Relaxed crystal structures

GeSiS4 (P-4m2), relaxed in r2SCAN+rVV10:
{"group": "P-4m2", "cell": {"a": 3.416, "c": 11.066}, "sites": [["Ge", "1a", 0, 0, 0], ["Si", "1c", 0.5, 0.5, 0.5], ["S", "2g", 0, 0.5, 0.1286], ["S", "2g", 0, 0.5, 0.6198]]}

Ge3SiS8 (P-42m), relaxed in r2SCAN+rVV10:
{"group": "P-42m", "cell": {"a": 4.874, "c": 11.042}, "sites": [["Ge", "2e", 0.5, 0, 0], ["Ge", "1b", 0.5, 0.5, 0.5], ["Si", "1c", 0, 0, 0.5], ["S", "4n", 0.25, 0.25, 0.1282], ["S", "4n", 0.2408, 0.2408, 0.6238]]}

GeS2 (P-4m2), relaxed in r2SCAN+rVV10:
{"group": "P-4m2", "cell": {"a": 3.468, "c": 5.625}, "sites": [["Ge", "1a", 0, 0, 0], ["S", "2g", 0, 0.5, 0.2506]]}

Ge3SiS8 (P-4m2), relaxed in r2SCAN+rVV10:
{"group": "P-4m2", "cell": {"a": 3.446, "c": 22.077}, "sites": [["Si", "1a", 0, 0, 0], ["Ge", "2f", 0.5, 0.5, 0.2488], ["Ge", "1d", 0, 0, 0.5], ["S", "2g", 0, 0.5, 0.0597], ["S", "2g", 0, 0.5, 0.3129], ["S", "2g", 0, 0.5, 0.5641], ["S", "2g", 0, 0.5, 0.8153]]}

Li2GeS3 (Imm2), relaxed in r2SCAN+rVV10:
{"group": "Imm2", "cell": {"a": 11.469, "b": 3.683, "c": 5.635}, "sites": [["Ge", "2a", 0, 0, 0], ["Li", "4c", 0.3334, 0, 0.0368], ["S", "2b", 0, 0.5, 0.2549], ["S", "4c", 0.1601, 0, 0.799]]}

Li2Ge2S5 (Imm2), relaxed in r2SCAN+rVV10:
{"group": "Imm2", "cell": {"a": 18.347, "b": 3.58, "c": 5.73}, "sites": [["Ge", "4c", 0.0978, 0, 0], ["Li", "4c", 0.3018, 0, 0.0178], ["S", "2a", 0, 0, 0.7695], ["S", "4c", 0.4056, 0, 0.7478], ["S", "4c", 0.1936, 0, 0.7826]]}

Al2Ge2S7 (Imm2), relaxed in r2SCAN+rVV10:
{"group": "Imm2", "cell": {"a": 24.902, "b": 3.542, "c": 5.482}, "sites": [["Ge", "4c", 0.07, 0, 0], ["Al", "4c", 0.2093, 0, -0.0214], ["S", "2a", 0, 0, 0.7477], ["S", "4c", 0.428, 0, 0.7542], ["S", "4c", 0.1385, 0, 0.7418], ["S", "4c", 0.2848, 0, 0.738]]}

Ga2Ge2S7 (Imm2), relaxed in r2SCAN+rVV10:
{"group": "Imm2", "cell": {"a": 24.92, "b": 3.542, "c": 5.449}, "sites": [["Ge", "4c", 0.07, 0, 0], ["Ga", "4c", 0.2092, 0, -0.0166], ["S", "2a", 0, 0, 0.746], ["S", "4c", 0.4281, 0, 0.7557], ["S", "4c", 0.1382, 0, 0.7396], ["S", "4c", 0.2873, 0, 0.753]]}

ZnGeS3 (Cm), relaxed in r2SCAN+D4:
{"group": "Im", "cell": {"a": 11.012, "b": 3.627, "c": 5.301, "beta": 90.68}, "sites": [["Ge", "2a", 0, 0, 0], ["Zn", "2a", 0.3201, 0, 1.0234], ["S", "2a", 0.155, 0, 0.7631], ["S", "2a", 0.5001, 0, 0.774], ["S", "2a", 0.8237, 0, 0.7967]]}

Li2Ge2S5 (Pmm2), relaxed in r2SCAN+D4:
{"group": "Pmm2", "cell": {"a": 18.393, "b": 3.581, "c": 5.722}, "sites": [["Ge", "1a", 0, 0, 0], ["Ge", "2f", 0.3079, 0.5, 0.5219], ["Ge", "1d", 0.5, 0.5, 0.5459], ["Li", "2e", 0.207, 0, 0.0388], ["Li", "2f", 0.1043, 0.5, 0.5351], ["S", "1b", 0, 0.5, 0.2562], ["S", "2e", 0.0998, 0, 0.8027], ["S", "2f", 0.2129, 0.5, 0.302], ["S", "2e", 0.3102, 0, 0.7695], ["S", "2f", 0.4067, 0.5, 0.2965], ["S", "1c", 0.5, 0, 0.7871]]}

Li2Ge4S9 (Imm2), relaxed in r2SCAN+D4:
{"group": "Imm2", "cell": {"a": 32.283, "b": 3.527, "c": 5.747}, "sites": [["Ge", "4c", 0.1631, 0, 0], ["Ge", "4c", 0.0539, 0, 0.0289], ["Li", "4c", 0.2787, 0, 0.0147], ["S", "2a", 0, 0, 0.7856], ["S", "4c", 0.4455, 0, 0.7716], ["S", "4c", 0.1066, 0, 0.7776], ["S", "4c", 0.3378, 0, 0.7492], ["S", "4c", 0.2173, 0, 0.7814]]}

Li2Ge2S5 (Pmm2), relaxed in r2SCAN+rVV10:
{"group": "Pmm2", "cell": {"a": 18.396, "b": 3.579, "c": 5.707}, "sites": [["Ge", "1a", 0, 0, 0], ["Ge", "2f", 0.3081, 0.5, 0.5219], ["Ge", "1d", 0.5, 0.5, 0.5449], ["Li", "2e", 0.2072, 0, 0.0383], ["Li", "2f", 0.1042, 0.5, 0.5346], ["S", "1b", 0, 0.5, 0.2569], ["S", "2e", 0.0999, 0, 0.8026], ["S", "2f", 0.2129, 0.5, 0.3022], ["S", "2e", 0.3107, 0, 0.7706], ["S", "2f", 0.4067, 0.5, 0.2946], ["S", "1c", 0.5, 0, 0.7873]]}

Li2Ge2S5 (Pmm2), relaxed in r2SCAN+D4:
{"group": "Pmm2", "cell": {"a": 3.526, "b": 17.653, "c": 5.863}, "sites": [["Li", "2g", 0, 0.1205, 0], ["Li", "2g", 0, 0.1831, 0.4986], ["Ge", "1c", 0.5, 0, 0.505], ["Ge", "1d", 0.5, 0.5, 0.9532], ["Ge", "2h", 0.5, 0.3001, 0.9832], ["S", "1a", 0, 0, 0.2512], ["S", "1b", 0, 0.5, 0.7149], ["S", "2g", 0, 0.2997, 0.738], ["S", "2h", 0.5, 0.1035, 0.7019], ["S", "2h", 0.5, 0.2026, 0.2061], ["S", "2h", 0.5, 0.4037, 0.1989]]}
